Relaxed crystal structures

Pt2MnAl (I4/mmm), relaxed in PBE:
{"group": "I4/mmm", "cell": {"a": 4.571, "c": 5.683}, "sites": [["Pt", "4d", 0, 0.5, 0.25], ["Mn", "2a", 0, 0, 0], ["Al", "2b", 0, 0, 0.5]]}

Ta4PtSi (P4/nbm), relaxed in PBE:
{"group": "P4/nbm", "origin": 2, "cell": {"a": 6.341, "c": 5.102}, "sites": [["Pt", "2a", 0.25, 0.25, 0], ["Si", "2b", 0.25, 0.25, 0.5], ["Ta", "8m", 0.0937, 0.9063, 0.2605]]}

Ta4PtSi (P4/mcc), relaxed in PBE:
{"group": "P4/mcc", "cell": {"a": 6.326, "c": 5.117}, "sites": [["Pt", "2a", 0, 0, 0.25], ["Si", "2c", 0.5, 0.5, 0.25], ["Ta", "8m", 0.1635, 0.3473, 0]]}

Ta4Re3Pt (Im-3m), relaxed in PBE:
{"group": "Im-3m", "cell": {"a": 6.424}, "sites": [["Ta", "8c", 0.25, 0.25, 0.25], ["Re", "6b", 0, 0.5, 0.5], ["Pt", "2a", 0, 0, 0]]}

Ta4PtBe (P4/nbm), relaxed in PBE:
{"group": "P4/nbm", "origin": 2, "cell": {"a": 6.347, "c": 4.878}, "sites": [["Pt", "2a", 0.25, 0.25, 0], ["Be", "2b", 0.25, 0.25, 0.5], ["Ta", "8m", 0.0938, 0.9062, 0.2714]]}

Ta4BeSi (P4/nbm), relaxed in PBE:
{"group": "P4/nbm", "origin": 2, "cell": {"a": 6.136, "c": 4.961}, "sites": [["Si", "2a", 0.25, 0.25, 0], ["Be", "2b", 0.25, 0.25, 0.5], ["Ta", "8m", 0.0886, 0.9114, 0.2594]]}

Ti4Re3Pt (Im-3m), relaxed in PBE:
{"group": "Im-3m", "cell": {"a": 6.245}, "sites": [["Ti", "8c", 0.25, 0.25, 0.25], ["Re", "6b", 0, 0.5, 0.5], ["Pt", "2a", 0, 0, 0]]}

Ti4ReOs2Pt (I4/mmm), relaxed in PBE:
{"group": "I4/mmm", "cell": {"a": 6.249, "c": 6.19}, "sites": [["Pt", "2a", 0, 0, 0], ["Re", "2b", 0, 0, 0.5], ["Os", "4c", 0, 0.5, 0], ["Ti", "8f", 0.25, 0.25, 0.25]]}
